Relaxed structures from a DFT study of Mg on Y's site in YAl3N4 (Cm)

They can include metastable forms and reference structures, such as a clean host or a free molecule. Learned potentials proposed many of the starting structures, and made any amorphous part.

A periodic cell (Al27MgN36Y8, charge -1), relaxed in r2SCAN:
72
Lattice="0 -9.8123 0 9.1326 0 5.0285 -8.6343 -4.9061 5.0669" pbc="T T T"
N 0.138 -8.283 1.264
N 0.148 -4.905 1.308
N 0.138 -1.529 1.266
Al 1.811 -8.219 2.043
Al 1.812 -1.588 2.044
Al 1.843 -4.904 2.067
Al -1.303 -8.213 2.406
Al -1.322 -4.908 2.431
Al -1.305 -1.6 2.407
N 4.743 -8.186 3.444
N -1.2 -6.557 3.411
N 4.714 -4.909 3.419
N -1.198 -3.258 3.41
N 4.744 -1.632 3.444
N -1.211 -9.813 3.453
N 1.29 -8.179 3.939
N 1.288 -4.902 3.945
N 1.29 -1.627 3.94
N -4.64 -9.809 3.962
N -4.646 -6.524 3.978
N -4.643 -3.283 3.976
Al 6.335 -4.902 4.45
Al -5.522 -11.452 4.479
Al 0.402 -9.81 4.466
Al -5.524 -8.169 4.482
Al 6.372 -8.202 4.468
Al 0.403 -6.544 4.459
Al -5.59 -4.904 4.517
Al 0.404 -3.261 4.459
Al 6.373 -1.603 4.469
Y -2.71 -9.813 5.046
Y 3.222 -8.162 5.033
Y -2.694 -6.531 5.038
Y 3.219 -4.905 5.036
Y -2.693 -3.282 5.038
Y 3.223 -1.65 5.034
Y -8.617 -8.12 5.059
N -2.569 -11.458 6.389
N 3.354 -9.812 6.37
N -2.569 -8.169 6.389
N 3.341 -6.528 6.405
N -2.537 -4.907 6.407
N 3.342 -3.284 6.405
N -5.826 -11.457 6.52
N 0.101 -9.809 6.509
N -5.825 -8.164 6.522
N 6.017 -8.176 6.504
N 0.107 -6.541 6.506
N 6.023 -4.905 6.496
N 0.107 -3.266 6.506
N 6.018 -1.632 6.503
N -5.773 -4.904 6.554
Al -0.861 -11.45 7.136
Al 5.06 -9.81 7.12
Al -0.861 -8.17 7.135
Al 5.058 -6.539 7.133
Al 5.058 -3.271 7.132
Al -0.834 -4.905 7.188
Al -4.045 -11.465 7.511
Al 1.875 -9.815 7.494
Al -4.045 -8.165 7.511
Al 1.859 -6.516 7.537
Al -4.026 -4.909 7.515
Al 1.856 -3.301 7.532
N 2.009 -11.448 8.468
N 2.008 -8.183 8.47
N 1.903 -4.908 8.566
N -1.423 -11.443 9.002
N -1.422 -8.174 9.003
N -1.344 -4.902 9.046
Y 0.515 -11.503 10.083
Mg 0.469 -4.907 10.069

A periodic cell (Al27MgN36Y8, charge +1), relaxed in r2SCAN:
72
Lattice="0 -9.8123 0 9.1326 0 5.0285 -8.6343 -4.9061 5.0669" pbc="T T T"
Y 0.039 -6.797 0.164
Y 0.039 -3.012 0.157
N 0.143 -4.903 1.158
N 0.147 -8.982 1.377
N 0.146 -0.833 1.375
Al 1.809 -4.904 2.035
Al 1.921 -8.35 2.12
Al 1.922 -1.459 2.121
Al -1.318 -4.904 2.318
Al -1.393 -11.275 2.462
Al -1.391 -8.345 2.46
N -1.102 -6.609 3.225
N -1.103 -3.199 3.226
N 4.75 -4.907 3.394
N 4.732 -8.2 3.462
N 4.731 -1.613 3.46
N -1.312 -9.81 3.627
N 1.3 -11.404 3.941
N 1.302 -8.221 3.941
N 1.297 -4.906 3.898
N -4.706 -9.811 4.021
N -4.611 -6.548 3.976
N -4.614 -3.262 3.975
Al 0.449 -6.564 4.399
Al 0.447 -3.249 4.399
Al -5.564 -11.476 4.488
Al 6.354 -8.206 4.457
Al -5.563 -8.147 4.489
Al -5.523 -4.906 4.498
Al 6.399 -4.905 4.461
Al 6.352 -1.605 4.457
Al 0.371 -9.812 4.555
Y -2.61 -6.572 4.954
Y 3.237 -4.907 5.02
Y -2.613 -3.244 4.954
Y 3.22 -11.413 5.073
Y 3.22 -8.211 5.074
Y -2.82 -9.815 5.203
N -2.54 -4.908 6.282
N -2.561 -11.53 6.434
N -2.563 -8.1 6.434
N 0.109 -6.542 6.448
N 3.346 -6.542 6.388
N 0.11 -3.273 6.448
N 3.344 -3.271 6.388
N -5.934 -11.517 6.522
N 6.014 -11.409 6.511
N 3.288 -9.813 6.471
N 6.014 -8.213 6.513
N -5.934 -8.103 6.523
N -5.666 -4.905 6.544
N 6.016 -4.904 6.486
N 0.081 -9.813 6.556
Al 5.054 -6.543 7.124
Al -0.854 -4.907 7.067
Al 5.052 -3.267 7.124
Al -0.838 -11.471 7.177
Al 5.002 -9.81 7.178
Al -0.839 -8.156 7.177
Al -4.044 -11.501 7.537
Al -4.045 -8.124 7.537
Al 1.856 -6.525 7.495
Al -3.949 -4.906 7.492
Al 1.855 -3.29 7.497
Al 1.8 -9.814 7.592
N 1.975 -4.908 8.504
N 1.906 -11.491 8.553
N 1.907 -8.137 8.552
N -1.403 -4.906 8.938
N -1.34 -11.478 9.072
N -1.341 -8.144 9.072
Mg 0.413 -4.903 9.671

A periodic cell (Al27MgN36Y8, atomic moments summing to 0.8 μB), relaxed in r2SCAN:
72
Lattice="0 -9.8123 0 9.1326 0 5.0285 -8.6343 -4.9061 5.0669" pbc="T T T"
Y 0.026 -6.655 0.022
Y 0.03 -3.154 0.021
N 0.144 -8.417 1.303
N 0.145 -4.905 1.256
N 0.142 -1.394 1.302
Al 1.863 -8.252 2.081
Al 1.834 -4.905 2.06
Al 1.861 -1.558 2.081
Al -1.352 -11.38 2.429
Al -1.351 -8.241 2.428
Al -1.327 -4.904 2.391
N 4.739 -8.185 3.448
N -1.174 -6.56 3.357
N 4.728 -4.907 3.41
N -1.174 -3.247 3.358
N 4.739 -1.629 3.446
N -1.234 -9.81 3.487
N 1.295 -8.191 3.944
N 1.295 -4.905 3.93
N 1.295 -1.619 3.944
N -4.653 -9.81 3.979
N -4.635 -6.534 3.981
N -4.638 -3.274 3.981
Al 0.417 -6.547 4.445
Al 6.354 -4.905 4.449
Al 0.417 -3.263 4.444
Al -5.532 -11.454 4.478
Al 0.395 -9.812 4.489
Al -5.53 -8.168 4.478
Al 6.366 -8.204 4.46
Al -5.569 -4.906 4.511
Al 6.366 -1.606 4.46
Y -2.667 -6.539 5.019
Y 3.228 -4.906 5.032
Y -2.67 -3.276 5.019
Y 3.225 -1.644 5.049
Y -2.733 -9.815 5.085
Y 3.223 -8.168 5.051
N -2.568 -11.476 6.399
N 3.336 -9.813 6.394
N -2.567 -8.153 6.4
N 3.338 -6.526 6.404
N -2.538 -4.908 6.381
N 3.336 -3.285 6.405
N -5.858 -11.47 6.521
N 0.096 -9.811 6.514
N -5.858 -8.152 6.52
N 6.014 -8.183 6.505
N 0.104 -6.541 6.486
N 6.019 -4.903 6.491
N 0.104 -3.269 6.486
N 6.014 -1.625 6.504
N -5.75 -4.906 6.553
Al -0.854 -11.455 7.143
Al 5.042 -9.81 7.135
Al -0.853 -8.169 7.144
Al 5.051 -6.536 7.133
Al 5.049 -3.272 7.133
Al -0.838 -4.905 7.161
Al -4.046 -11.471 7.515
Al 1.854 -9.812 7.511
Al -4.045 -8.155 7.515
Al 1.85 -6.513 7.519
Al -4.008 -4.906 7.51
Al 1.849 -3.298 7.521
N 1.975 -11.451 8.489
N 1.975 -8.172 8.487
N 1.915 -4.906 8.559
N -1.392 -11.452 9.019
N -1.391 -8.17 9.02
N -1.347 -4.905 9.027
Mg 0.455 -4.905 9.958

A periodic cell (Al54MgN72Y17, charge -1), relaxed in r2SCAN:
144
Lattice="-6.4205 -3.2708 -10.0826 -5.9223 -11.4476 0.0128 -11.8446 6.5415 0.0256" pbc="T T T"
Y -12.329 -8.211 -10.066
Y -12.309 -4.918 -10.068
Y -18.254 -3.236 -10.052
Y -12.309 -1.637 -10.067
Y -18.274 -9.798 -10.044
Y -18.276 -6.544 -10.049
N -12.2 -13.208 -8.798
N -18.126 1.76 -8.788
N -12.189 -9.862 -8.733
N -18.098 -8.167 -8.696
N -12.193 -6.565 -8.723
N -18.117 -4.89 -8.714
N -12.201 -3.278 -8.72
N -18.115 -1.583 -8.725
N -12.195 0.002 -8.716
N -15.442 -9.817 -8.593
N -21.318 -8.175 -8.551
N -9.525 -8.183 -8.616
N -15.441 -6.537 -8.591
N -21.372 -4.922 -8.588
N -9.533 -4.904 -8.612
N -15.45 -3.26 -8.595
N -9.532 -1.643 -8.612
N -15.452 0.02 -8.599
Al -10.486 -9.832 -7.989
Al -16.397 -8.177 -7.96
Al -22.369 -6.593 -7.997
Al -10.482 -6.543 -7.987
Al -16.414 -4.897 -7.967
Al -10.489 -3.274 -7.983
Al -16.416 -1.608 -7.974
Al -10.483 -0.01 -7.981
Al -16.452 1.692 -8.013
Al -7.723 -4.861 -7.675
Al -7.722 -1.684 -7.674
Al -13.667 -9.837 -7.621
Al -19.585 -8.173 -7.587
Al -13.673 -6.552 -7.612
Al -19.602 -4.904 -7.602
Al -13.681 -3.272 -7.609
Al -19.595 -1.615 -7.614
Al -13.685 0.005 -7.611
N -13.538 -11.48 -6.655
N -7.622 -6.513 -6.67
N -13.55 -8.195 -6.625
N -19.457 -6.533 -6.604
N -13.552 -4.915 -6.623
N -19.473 -3.256 -6.623
N -7.641 -3.272 -6.62
N -13.561 -1.635 -6.617
N -13.532 1.634 -6.617
N -11.042 -9.82 -6.112
N -16.959 -8.174 -6.087
N -11.05 -6.546 -6.111
N -16.973 -4.896 -6.098
N -11.062 -3.274 -6.111
N -16.976 -1.624 -6.103
N -5.126 -1.644 -6.142
N -11.043 -0.007 -6.106
N -16.983 1.648 -6.122
Al -11.934 -11.463 -5.619
Al -11.934 -8.186 -5.597
Al -17.855 -6.536 -5.57
Al -6.018 -6.524 -5.633
Al -11.941 -4.912 -5.594
Al -17.865 -3.261 -5.583
Al -6.023 -3.267 -5.616
Al -11.943 -1.636 -5.594
Al -11.928 1.634 -5.589
Y -9.108 -9.823 -5.017
Y -15.036 -8.165 -4.989
Y -20.964 -6.535 -5.005
Y -9.109 -6.528 -5.044
Y -15.053 -4.908 -5.002
Y -9.135 -3.269 -5.024
Y -15.059 -1.646 -4.995
Y -9.103 -0.01 -5.04
Y -15.058 1.637 -5.035
N -8.954 -11.453 -3.661
N -8.981 -8.166 -3.687
N -8.986 -4.907 -3.673
N -8.98 -1.634 -3.673
N -14.904 0.007 -3.674
N -8.973 1.625 -3.681
N -14.899 3.266 -3.679
N -14.923 -6.524 -3.636
N -6.315 -6.532 -3.579
N -14.928 -3.287 -3.64
N -6.309 -3.267 -3.562
N -6.305 -0.003 -3.575
N -12.23 1.63 -3.554
N -12.239 -8.174 -3.548
N -18.152 -6.544 -3.539
N -12.241 -4.907 -3.547
N -18.158 -3.263 -3.545
N -12.245 -1.644 -3.548
Al -7.274 -8.172 -2.94
Al -13.213 -6.534 -2.908
Al -19.091 -4.907 -2.86
Al -7.276 -4.902 -2.939
Al -13.219 -3.281 -2.91
Al -7.271 -1.635 -2.938
Al -13.201 0.001 -2.928
Al -7.269 1.631 -2.938
Al -13.194 3.272 -2.929
Al -10.455 -8.18 -2.566
Al -10.468 -4.911 -2.563
Al -4.528 -3.266 -2.581
Al -10.466 -1.635 -2.567
Al -16.389 0.002 -2.561
Al -4.528 -0.002 -2.585
Al -10.46 1.634 -2.571
Al -16.406 -6.515 -2.509
Al -16.41 -3.3 -2.511
N -10.314 -9.82 -1.587
N -10.35 -6.546 -1.574
N -4.416 -4.903 -1.601
N -10.345 -3.272 -1.576
N -16.261 -1.626 -1.581
N -4.39 -1.628 -1.597
N -10.334 -0.002 -1.582
N -10.331 3.26 -1.591
N -16.367 -4.907 -1.475
N -7.843 -8.176 -1.076
N -7.843 -4.909 -1.068
N -7.831 -1.636 -1.065
N -13.763 0.002 -1.06
N -7.828 1.636 -1.067
N -13.765 3.273 -1.065
N -13.784 -6.527 -1.044
N -13.787 -3.281 -1.046
N -1.831 0.002 -1.043
Al -8.683 -9.846 -0.55
Al -8.728 -6.551 -0.553
Al -8.726 -3.272 -0.551
Al -2.76 -1.601 -0.562
Al -8.721 0.001 -0.552
Al -8.731 3.273 -0.553
Al -14.725 -4.903 -0.5
Al -14.656 -1.633 -0.544
Al -14.645 1.646 -0.548
Y -5.908 -8.264 0.013
Mg -0.03 0.001 -0.021
Y -11.83 3.359 0.02

A periodic cell (Al54MgN72Y17, charge +1), relaxed in r2SCAN:
144
Lattice="-6.4205 -3.2708 -10.0826 -5.9223 -11.4476 0.0128 -11.8446 6.5415 0.0256" pbc="T T T"
Y -12.306 -11.793 -9.944
Y -18.216 0.344 -9.925
N -12.186 -10.004 -8.81
N -12.189 -6.61 -8.757
N -18.132 -4.844 -8.759
N -12.231 -3.287 -8.771
N -18.122 -1.445 -8.794
N -18.068 -8.159 -8.743
N -6.259 -4.115 -8.698
N -6.259 -2.427 -8.7
N -12.205 -0.005 -8.739
N -15.434 -9.836 -8.614
N -21.209 -8.175 -8.568
N -9.536 -8.204 -8.634
N -15.445 -6.53 -8.624
N -21.439 -4.996 -8.605
N -9.528 -4.889 -8.63
N -15.476 -3.228 -8.622
N -9.527 -1.673 -8.634
N -15.526 0.099 -8.622
Al -10.498 -9.871 -8.019
Al -16.381 -8.176 -7.996
Al -10.494 -6.565 -8.008
Al -16.425 -4.881 -8.002
Al -10.544 -3.281 -8.008
Al -16.432 -1.573 -8.005
Al -10.492 -0.01 -8.002
Al -22.241 -6.704 -7.928
Al -16.319 1.804 -7.934
Al -13.663 -9.882 -7.683
Al -13.681 -6.571 -7.657
Al -19.6 -1.578 -7.672
Al -19.501 -8.167 -7.588
Al -19.59 -4.898 -7.624
Al -7.824 -4.744 -7.613
Al -13.696 -3.27 -7.639
Al -7.821 -1.805 -7.613
Al -13.68 0.027 -7.62
N -13.48 -11.57 -6.767
N -7.566 -6.428 -6.779
N -13.534 -8.242 -6.687
N -13.567 -4.934 -6.661
N -19.476 -3.218 -6.681
N -13.579 -1.62 -6.655
N -19.451 -6.517 -6.625
N -13.529 1.641 -6.615
N -7.714 -3.275 -6.475
N -11.051 -9.841 -6.157
N -11.113 -3.278 -6.155
N -16.965 -8.172 -6.118
N -11.023 -6.557 -6.128
N -16.978 -4.882 -6.132
N -5.102 -1.682 -6.145
N -16.991 -1.606 -6.146
N -11.018 -0.012 -6.12
N -16.941 1.679 -6.112
Al -11.903 -11.49 -5.655
Al -11.929 -8.199 -5.634
Al -17.844 -6.526 -5.596
Al -11.957 -4.932 -5.628
Al -17.868 -3.246 -5.627
Al -11.961 -1.627 -5.622
Al -17.832 0.043 -5.637
Al -11.911 1.629 -5.591
Al -6.038 -3.272 -5.548
Y -9.119 -9.796 -5.064
Y -9.052 -6.534 -5.086
Y -9.049 0.003 -5.087
Y -15.029 -8.171 -5.049
Y -15.058 -4.905 -5.03
Y -15.073 -1.641 -5.031
Y -15.011 1.632 -4.976
Y -15.013 4.882 -5.009
Y -9.261 -3.271 -4.949
N -8.999 -11.437 -3.725
N -8.968 -8.16 -3.701
N -14.938 -6.546 -3.674
N -8.992 -4.95 -3.681
N -14.934 -3.272 -3.67
N -8.998 -1.588 -3.687
N -14.926 -0.031 -3.654
N -9.018 1.639 -3.708
N -12.252 -8.181 -3.59
N -18.168 -6.533 -3.569
N -6.315 -6.53 -3.603
N -12.249 -4.917 -3.577
N -18.167 -3.264 -3.585
N -6.312 -3.266 -3.551
N -12.249 -1.646 -3.577
N -6.334 0 -3.615
N -12.252 1.626 -3.561
N -14.881 3.269 -3.626
Al -19.136 -4.897 -2.964
Al -7.293 -1.625 -2.951
Al -7.304 1.644 -2.969
Al -7.257 -8.172 -2.94
Al -13.222 -6.542 -2.947
Al -7.284 -4.91 -2.945
Al -13.217 -3.279 -2.943
Al -13.211 -0.021 -2.929
Al -13.167 3.271 -2.894
Al -10.47 -8.174 -2.608
Al -16.42 -6.53 -2.568
Al -10.474 -4.941 -2.57
Al -16.419 -3.279 -2.567
Al -4.546 -3.266 -2.579
Al -10.484 -1.616 -2.576
Al -4.554 0.004 -2.62
Al -10.496 1.64 -2.578
Al -16.408 -0.007 -2.542
N -10.336 -9.811 -1.618
N -10.333 -6.572 -1.581
N -16.321 -4.905 -1.556
N -4.404 -4.893 -1.601
N -10.35 -3.279 -1.617
N -4.41 -1.619 -1.613
N -10.362 0.004 -1.594
N -16.354 -1.645 -1.522
N -10.435 3.28 -1.547
N -13.793 -6.536 -1.083
N -7.839 -4.917 -1.079
N -13.793 -3.276 -1.079
N -7.854 -1.628 -1.086
N -13.785 -0.015 -1.059
N -1.903 0.002 -1.14
N -7.874 1.657 -1.095
N -7.76 -8.205 -1.044
N -13.679 3.294 -1.002
Al -8.722 -9.838 -0.597
Al -8.704 -6.574 -0.561
Al -14.691 -4.903 -0.55
Al -8.735 -3.28 -0.578
Al -14.678 -1.646 -0.561
Al -2.795 -1.607 -0.597
Al -8.747 0.007 -0.575
Al -8.765 3.291 -0.586
Al -14.631 1.654 -0.548
Mg -17.865 -4.907 -0.366
Y -11.855 -6.532 0.009
Y -5.904 -5.019 -0.004
Y -11.851 -3.239 0
Y -5.923 -1.682 -0.012
Y -11.848 0.114 0.008
Y -5.93 1.635 -0.026

A periodic cell (Al54MgN72Y17, atomic moments summing to 0.8 μB), relaxed in r2SCAN:
144
Lattice="-6.4205 -3.2708 -10.0826 -5.9223 -11.4476 0.0128 -11.8446 6.5415 0.0256" pbc="T T T"
Y -12.317 -11.622 -10.052
Y -18.233 0.179 -10.042
N -12.187 -13.357 -8.759
N -12.188 -9.913 -8.773
N -18.118 -1.533 -8.765
N -18.088 -8.164 -8.727
N -12.191 -6.581 -8.747
N -18.121 -4.871 -8.741
N -12.208 -3.281 -8.749
N -12.198 -0.001 -8.737
N -18.114 1.913 -8.748
N -15.438 -9.824 -8.613
N -21.286 -8.175 -8.567
N -9.53 -8.188 -8.633
N -15.442 -6.534 -8.615
N -21.392 -4.942 -8.604
N -9.529 -4.901 -8.627
N -15.459 -3.249 -8.619
N -9.528 -1.65 -8.628
N -15.474 0.043 -8.619
Al -10.488 -9.841 -8.009
Al -16.391 -8.177 -7.986
Al -22.306 -6.62 -7.969
Al -10.487 -6.55 -8.004
Al -16.415 -4.893 -7.993
Al -10.507 -3.276 -8
Al -16.421 -1.599 -7.997
Al -10.488 -0.008 -8.001
Al -16.389 1.723 -7.984
Al -13.667 -9.847 -7.653
Al -7.772 -4.829 -7.654
Al -7.77 -1.714 -7.654
Al -19.554 -8.169 -7.6
Al -13.675 -6.557 -7.639
Al -19.595 -4.9 -7.621
Al -13.686 -3.271 -7.633
Al -19.596 -1.605 -7.646
Al -13.682 0.012 -7.626
N -13.516 -11.502 -6.697
N -13.543 -8.208 -6.658
N -7.603 -6.491 -6.713
N -19.47 -3.243 -6.654
N -19.453 -6.526 -6.624
N -13.556 -4.919 -6.649
N -7.658 -3.271 -6.589
N -13.566 -1.63 -6.644
N -13.53 1.638 -6.632
N -11.041 -9.824 -6.138
N -16.96 -8.174 -6.112
N -11.04 -6.548 -6.128
N -16.972 -4.892 -6.123
N -11.076 -3.275 -6.136
N -5.11 -1.654 -6.145
N -16.978 -1.618 -6.131
N -11.034 -0.009 -6.124
N -16.962 1.657 -6.123
Al -11.918 -11.467 -5.635
Al -11.93 -8.188 -5.622
Al -17.848 -6.533 -5.592
Al -11.946 -4.917 -5.617
Al -17.86 -3.257 -5.611
Al -6.02 -3.268 -5.602
Al -11.949 -1.633 -5.616
Al -17.849 0.023 -5.623
Al -11.921 1.632 -5.605
Y -9.09 -6.535 -5.066
Y -9.087 -0.003 -5.068
Y -9.107 -9.811 -5.043
Y -15.033 -8.165 -5.024
Y -20.945 -6.543 -5.005
Y -15.051 -4.907 -5.027
Y -9.171 -3.27 -5.013
Y -15.06 -1.646 -5.019
Y -15.033 1.636 -5.024
N -8.965 -11.443 -3.69
N -8.977 -8.164 -3.703
N -14.927 -6.531 -3.661
N -8.987 -4.921 -3.689
N -14.931 -3.284 -3.661
N -8.987 -1.618 -3.691
N -14.91 -0.006 -3.679
N -8.987 1.631 -3.705
N -14.889 3.267 -3.671
N -12.243 -8.176 -3.575
N -18.154 -6.54 -3.561
N -6.315 -6.531 -3.599
N -12.244 -4.91 -3.569
N -18.159 -3.264 -3.571
N -6.309 -3.265 -3.572
N -12.246 -1.645 -3.571
N -6.312 -0.001 -3.596
N -12.235 1.628 -3.572
Al -7.268 -8.172 -2.956
Al -7.278 -4.903 -2.952
Al -7.279 -1.632 -2.955
Al -7.281 1.637 -2.962
Al -13.215 -6.536 -2.933
Al -19.102 -4.903 -2.903
Al -13.218 -3.28 -2.933
Al -13.202 -0.006 -2.941
Al -13.181 3.27 -2.932
Al -10.46 -8.176 -2.591
Al -10.47 -4.919 -2.579
Al -4.532 -3.264 -2.593
Al -10.473 -1.631 -2.584
Al -16.394 0.004 -2.57
Al -4.534 0.002 -2.607
Al -10.471 1.633 -2.59
Al -16.411 -6.517 -2.545
Al -16.415 -3.294 -2.545
N -10.319 -9.815 -1.606
N -10.342 -6.553 -1.589
N -4.411 -4.897 -1.613
N -10.348 -3.274 -1.601
N -16.293 -1.627 -1.577
N -4.395 -1.624 -1.611
N -10.343 -0.001 -1.602
N -10.365 3.262 -1.593
N -16.36 -4.905 -1.508
N -7.81 -8.181 -1.079
N -13.788 -6.53 -1.068
N -7.84 -4.909 -1.084
N -13.792 -3.28 -1.068
N -7.837 -1.632 -1.085
N -13.767 -0.004 -1.072
N -1.845 0.002 -1.079
N -7.841 1.643 -1.09
N -13.729 3.276 -1.056
Al -8.696 -9.843 -0.579
Al -8.719 -6.556 -0.569
Al -8.728 -3.273 -0.573
Al -14.66 -1.635 -0.562
Al -2.771 -1.604 -0.587
Al -8.729 0.003 -0.575
Al -14.638 1.647 -0.56
Al -8.737 3.276 -0.578
Al -14.715 -4.904 -0.529
Mg -17.818 -4.904 -0.112
Y -11.853 -6.534 0.016
Y -5.907 -4.968 -0.003
Y -11.854 -3.253 0.01
Y -5.901 -1.662 -0.004
Y -11.836 0.061 0.008
Y -5.902 1.635 -0.01

A periodic cell (Al27MgN36Y8, charge +1), relaxed in HSE06:
72
Lattice="0 -9.8123 0 9.1326 0 5.0285 -8.6343 -4.9061 5.0669" pbc="T T T"
Y 0.044 -6.793 0.16
Y 0.044 -3.012 0.159
N 0.14 -4.903 1.159
N 0.143 -8.982 1.381
N 0.143 -0.828 1.381
Al 1.81 -4.904 2.033
Al 1.921 -8.347 2.122
Al 1.921 -1.462 2.123
Al -1.319 -4.906 2.322
Al -1.396 -11.28 2.466
Al -1.397 -8.346 2.466
N -1.11 -6.61 3.236
N -1.11 -3.203 3.238
N 4.751 -4.908 3.399
N 4.727 -8.202 3.462
N 4.727 -1.616 3.462
N -1.313 -9.813 3.628
N 1.306 -11.402 3.945
N 1.306 -8.219 3.945
N 1.302 -4.904 3.896
N -4.704 -9.81 4.021
N -4.609 -6.546 3.975
N -4.61 -3.262 3.973
Al 0.448 -6.56 4.396
Al 0.447 -3.248 4.397
Al -5.565 -11.476 4.486
Al 6.351 -8.207 4.455
Al -5.564 -8.145 4.486
Al -5.525 -4.905 4.498
Al 6.403 -4.905 4.461
Al 6.351 -1.603 4.454
Al 0.37 -9.811 4.557
Y -2.613 -6.569 4.958
Y 3.24 -4.906 5.018
Y -2.614 -3.247 4.958
Y 3.224 -11.419 5.075
Y 3.223 -8.206 5.075
Y -2.819 -9.815 5.197
N -2.543 -4.908 6.279
N -2.564 -11.526 6.428
N -2.564 -8.104 6.427
N 0.109 -6.543 6.446
N 3.346 -6.539 6.382
N 0.11 -3.269 6.448
N 3.346 -3.274 6.383
N -5.937 -11.518 6.519
N 6.014 -11.409 6.511
N 3.288 -9.812 6.465
N 6.013 -8.214 6.513
N -5.936 -8.103 6.52
N -5.671 -4.905 6.55
N 6.018 -4.905 6.485
N 0.082 -9.812 6.559
Al 5.055 -6.542 7.123
Al -0.854 -4.906 7.06
Al 5.055 -3.268 7.122
Al -0.839 -11.471 7.177
Al 5.002 -9.811 7.178
Al -0.84 -8.152 7.177
Al -4.039 -11.501 7.538
Al -4.04 -8.127 7.538
Al 1.859 -6.528 7.493
Al -3.95 -4.909 7.49
Al 1.859 -3.289 7.494
Al 1.805 -9.815 7.594
N 1.977 -4.909 8.499
N 1.904 -11.493 8.556
N 1.904 -8.137 8.556
N -1.406 -4.905 8.93
N -1.336 -11.48 9.074
N -1.336 -8.142 9.074
Mg 0.412 -4.903 9.671

A periodic cell (Al27MgN36Y8, charge -1), relaxed in HSE06:
72
Lattice="0 -9.8123 0 9.1326 0 5.0285 -8.6343 -4.9061 5.0669" pbc="T T T"
N 0.138 -8.281 1.262
N 0.146 -4.907 1.297
N 0.14 -1.528 1.259
Al 1.815 -8.228 2.041
Al 1.815 -1.58 2.042
Al 1.842 -4.904 2.062
Al -1.302 -8.218 2.406
Al -1.32 -4.907 2.423
Al -1.301 -1.596 2.402
N 4.743 -8.18 3.45
N -1.205 -6.554 3.409
N 4.711 -4.906 3.426
N -1.204 -3.258 3.407
N 4.742 -1.633 3.449
N -1.217 -9.814 3.457
N 1.291 -8.179 3.939
N 1.289 -4.904 3.942
N 1.292 -1.63 3.94
N -4.634 -9.81 3.962
N -4.641 -6.529 3.98
N -4.64 -3.277 3.981
Al 6.336 -4.906 4.449
Al -5.527 -11.448 4.48
Al 0.4 -9.811 4.462
Al -5.526 -8.172 4.479
Al 6.373 -8.206 4.47
Al 0.398 -6.545 4.455
Al -5.585 -4.904 4.518
Al 0.399 -3.264 4.453
Al 6.373 -1.604 4.47
Y -2.709 -9.813 5.05
Y 3.222 -8.169 5.036
Y -2.692 -6.531 5.042
Y 3.212 -4.908 5.041
Y -2.689 -3.283 5.042
Y 3.223 -1.64 5.036
Y -8.615 -11.512 5.058
N -2.568 -11.458 6.385
N 3.348 -9.812 6.365
N -2.568 -8.169 6.385
N 3.335 -6.528 6.395
N -2.535 -4.907 6.409
N 3.335 -3.284 6.396
N -5.827 -11.458 6.523
N 0.1 -9.812 6.506
N -5.828 -8.163 6.522
N 6.014 -8.173 6.507
N 0.104 -6.545 6.503
N 6.017 -4.903 6.497
N 0.106 -3.266 6.503
N 6.014 -1.635 6.506
N -5.762 -4.904 6.554
Al -0.859 -11.452 7.139
Al 5.057 -9.81 7.116
Al -0.859 -8.173 7.139
Al 5.051 -6.537 7.131
Al 5.05 -3.271 7.133
Al -0.828 -4.905 7.192
Al -4.04 -11.462 7.511
Al 1.876 -9.812 7.497
Al -4.041 -8.164 7.51
Al 1.858 -6.514 7.534
Al -4.022 -4.907 7.521
Al 1.857 -3.299 7.535
N 2.004 -11.445 8.473
N 2.004 -8.18 8.473
N 1.906 -4.907 8.57
N -1.417 -11.446 9.007
N -1.419 -8.176 9.007
N -1.335 -4.905 9.052
Y 0.516 -8.112 10.084
Mg 0.475 -4.904 10.074

A periodic cell (Al27MgN36Y8, net moment 1 μB), relaxed in HSE06:
72
Lattice="0 -9.8123 0 9.1326 0 5.0285 -8.6343 -4.9061 5.0669" pbc="T T T"
Y 0.03 -6.654 0.025
Y 0.031 -3.157 0.026
N 0.142 -8.442 1.301
N 0.144 -4.907 1.251
N 0.144 -1.37 1.301
Al 1.872 -8.255 2.078
Al 1.836 -4.904 2.053
Al 1.872 -1.554 2.079
Al -1.356 -11.38 2.433
Al -1.357 -8.25 2.435
Al -1.325 -4.909 2.389
N 4.734 -8.189 3.449
N -1.177 -6.567 3.358
N 4.727 -4.909 3.417
N -1.176 -3.249 3.358
N 4.734 -1.63 3.449
N -1.241 -9.815 3.497
N 1.298 -8.191 3.938
N 1.295 -4.905 3.923
N 1.298 -1.615 3.94
N -4.654 -9.809 3.979
N -4.633 -6.533 3.978
N -4.633 -3.274 3.977
Al 0.416 -6.548 4.438
Al 6.358 -4.904 4.45
Al 0.417 -3.261 4.437
Al -5.535 -11.456 4.476
Al 0.393 -9.81 4.49
Al -5.536 -8.165 4.476
Al 6.36 -8.203 4.458
Al -5.569 -4.904 4.506
Al 6.361 -1.605 4.457
Y 3.223 -8.173 5.049
Y -2.669 -6.542 5.018
Y 3.224 -4.908 5.029
Y -2.668 -3.276 5.018
Y -2.737 -9.813 5.091
Y 3.224 -1.636 5.05
N -2.568 -11.477 6.395
N 3.329 -9.812 6.394
N -2.568 -8.152 6.395
N 3.337 -6.529 6.393
N -2.54 -4.908 6.37
N 3.338 -3.283 6.393
N -5.858 -11.472 6.519
N 0.094 -9.812 6.513
N 6.012 -8.185 6.506
N -5.859 -8.148 6.52
N 0.104 -6.543 6.482
N 6.018 -4.905 6.491
N 0.105 -3.268 6.481
N 6.013 -1.624 6.504
N -5.743 -4.905 6.553
Al -0.852 -11.457 7.143
Al 5.037 -9.811 7.133
Al -0.852 -8.168 7.142
Al 5.05 -6.536 7.127
Al -0.838 -4.905 7.148
Al 5.051 -3.275 7.128
Al -4.04 -11.473 7.517
Al 1.85 -9.816 7.517
Al -4.041 -8.158 7.517
Al 1.853 -6.52 7.514
Al -4.003 -4.909 7.508
Al 1.853 -3.299 7.512
N 1.971 -11.459 8.492
N 1.97 -8.174 8.492
N 1.922 -4.909 8.546
N -1.388 -11.453 9.022
N -1.387 -8.166 9.021
N -1.358 -4.904 9.013
Mg 0.449 -4.905 9.931
